Relaxed structures: CuGa5Te8

In CuGa5Te8, one Te atom in 24 (site 1 of 4) was replaced by Se or Sb. All runs used one cell of 42 atoms, in which the atoms and the lattice relaxed.

Se substituting for Te (site 1 of 4) in CuGa5Te8 (C2), 1 in 24, relaxed in r2SCAN:
42
Lattice="-4.2233 5.9252 -8.4313 4.2407 5.9407 8.4335 8.4435 0.0109 -8.4156" pbc="T T T"
Ga 4.227 6.068 -12.628
Te 6.311 4.367 -12.496
Te 4.047 7.484 -10.464
Ga 6.225 8.9 -10.494
Te 6.27 4.384 -8.515
Ga -0.024 5.866 -8.519
Cu 4.231 5.943 -8.418
Te 2.147 4.437 -8.344
Te 6.415 10.322 -8.306
Te 8.616 1.551 -6.369
Te -0.067 7.517 -6.358
Te 4.414 7.477 -6.365
Te 4.128 1.6 -6.295
Ga 6.447 2.975 -6.322
Te 8.384 7.512 -6.341
Ga 2.247 8.907 -6.335
Te 2.172 4.341 -4.352
Te 6.342 10.356 -4.32
Ga 0.018 5.903 -4.234
Ga 8.455 5.942 -4.192
Ga 4.238 6.057 -4.201
Ga 4.192 0.061 -4.115
Te 6.321 4.368 -4.038
Te 2.098 10.314 -4.049
Te -0.145 1.549 -2.051
Se 4.183 1.501 -2.093
Ga 2.075 2.898 -2.082
Te 0.095 7.495 -2.101
Te 8.549 7.531 -2.059
Ga 6.235 8.911 -2.066
Te 4.065 7.481 -2.038
Te 6.287 4.381 -0.1
Te 2.06 10.337 -0.121
Ga 0.026 5.771 -0.016
Ga 8.455 5.814 0.039
Cu 4.242 5.93 0.001
Cu 12.672 5.956 0.013
Te 2.219 4.35 0.094
Te 4.414 7.476 2.046
Ga 2.248 8.907 2.065
Te 2.147 4.37 4.073
Ga 4.23 6.066 4.218

Se substituting for Te (site 1 of 4) in CuGa5Te8 (C2), 1 in 24, relaxed in PBEsol:
42
Lattice="-4.1666 5.8587 -8.3261 4.1753 5.87 8.3297 8.3192 0.0037 -8.31" pbc="T T T"
Ga 4.164 5.982 -12.47
Te 6.212 4.271 -12.28
Ga 6.127 8.792 -10.362
Te 3.925 7.412 -10.322
Te 6.156 4.309 -8.457
Ga -0.027 5.812 -8.415
Cu 8.307 0.014 -8.313
Cu 4.163 5.877 -8.312
Te 2.126 4.359 -8.186
Te 6.329 10.169 -8.149
Te 8.544 1.547 -6.303
Te 4.397 7.407 -6.3
Te -0.125 7.465 -6.282
Te 8.2 7.455 -6.26
Ga 2.206 8.806 -6.254
Te 4.012 1.613 -6.224
Ga 6.35 2.939 -6.241
Te 2.139 4.249 -4.351
Te 6.247 10.192 -4.32
Ga 0.015 5.834 -4.181
Ga 4.132 0.056 -4.068
Ga 8.327 5.865 -4.137
Ga 4.174 5.973 -4.149
Te 6.221 4.273 -3.929
Te 2.056 10.152 -3.939
Se 4.17 1.517 -2.068
Ga 2.043 2.865 -2.055
Te 0.14 7.447 -2.076
Te -0.201 1.55 -2.013
Te 3.943 7.41 -2.001
Te 8.473 7.473 -2.033
Ga 6.139 8.803 -2.039
Te 2.005 10.193 -0.165
Te 6.175 4.307 -0.147
Ga 0.023 5.72 -0.015
Ga 8.332 5.754 0.037
Cu 4.175 5.867 0.003
Te 2.198 4.275 0.147
Te 4.399 7.408 2.009
Ga 2.207 8.805 2.046
Te 2.116 4.278 3.967
Ga 4.166 5.982 4.166

Sb substituting for Te (site 1 of 4) in CuGa5Te8 (C2), 1 in 24, relaxed in r2SCAN:
42
Lattice="-4.2177 5.9617 -8.4515 4.2061 5.9538 8.452 8.4183 -0.009 -8.4424" pbc="T T T"
Ga 4.175 6.039 -12.675
Te 6.286 4.378 -12.529
Te 4.022 7.471 -10.493
Ga 6.195 8.924 -10.525
Te 6.235 4.398 -8.554
Ga 0.009 5.921 -8.56
Cu 4.168 5.93 -8.437
Te 2.131 4.367 -8.309
Te 6.357 10.346 -8.333
Te 8.573 1.521 -6.389
Te 4.111 1.559 -6.352
Ga 6.395 2.958 -6.371
Te -0.114 7.527 -6.357
Te 4.349 7.489 -6.397
Te 8.313 7.544 -6.352
Ga 2.17 8.932 -6.358
Te 6.305 10.312 -4.374
Te 2.101 4.379 -4.341
Ga 8.406 5.949 -4.231
Ga -0.002 5.967 -4.227
Ga 4.179 6.058 -4.224
Ga 4.22 0.059 -4.121
Te 6.28 4.374 -4.088
Te 2.078 10.34 -4.093
Sb 4.464 1.693 -2.087
Ga 2.114 2.9 -2.067
Te 8.507 7.528 -2.098
Te 0.087 7.55 -2.091
Ga 6.207 8.946 -2.075
Te -0.148 1.55 -2.048
Te 4.044 7.481 -2.044
Te 6.242 4.391 -0.11
Te 2.044 10.369 -0.109
Ga -0.008 5.85 -0.001
Ga 8.411 5.846 0.009
Cu 4.192 5.943 0.014
Te 2.139 4.396 0.108
Te 4.365 7.487 2.064
Ga 2.204 8.947 2.071
Te 2.112 4.374 4.085
Ga 4.21 6.058 4.244
Cu 4.205 5.949 8.441

Sb substituting for Te (site 1 of 4) in CuGa5Te8 (C2), 1 in 24, relaxed in PBEsol:
42
Lattice="-4.1536 5.9021 -8.3252 4.1292 5.8867 8.3268 8.2874 -0.0188 -8.3217" pbc="T T T"
Ga 4.106 5.967 -12.493
Te 6.178 4.289 -12.293
Ga 6.095 8.819 -10.369
Te 3.885 7.415 -10.327
Te 6.113 4.321 -8.487
Ga 0.019 5.861 -8.426
Cu 4.101 5.87 -8.318
Te 6.264 10.204 -8.151
Te 2.111 4.293 -8.126
Te 8.491 1.522 -6.315
Te 3.987 1.567 -6.26
Ga 6.289 2.921 -6.281
Te 4.33 7.427 -6.32
Te -0.177 7.48 -6.263
Te 8.116 7.489 -6.266
Ga 2.13 8.835 -6.265
Te 6.193 10.154 -4.366
Te 2.062 4.292 -4.336
Ga -0.007 5.902 -4.16
Ga 8.27 5.874 -4.173
Ga 4.111 5.982 -4.161
Ga 4.166 0.048 -4.063
Te 6.171 4.279 -3.97
Te 2.035 10.194 -3.975
Sb 4.459 1.705 -2.056
Te 0.143 7.509 -2.056
Te 8.424 7.474 -2.069
Te -0.206 1.562 -2.006
Ga 2.083 2.865 -2.038
Te 3.911 7.419 -2
Ga 6.099 8.841 -2.041
Te 6.114 4.31 -0.168
Te 1.984 10.24 -0.167
Ga -0.013 5.795 -0.003
Ga 8.271 5.778 0.002
Cu 4.118 5.876 0.013
Te 2.112 4.319 0.163
Te 4.342 7.428 2.015
Ga 2.158 8.853 2.037
Te 2.074 4.286 3.97
Ga 4.136 5.987 4.18
Cu 4.128 5.887 8.313
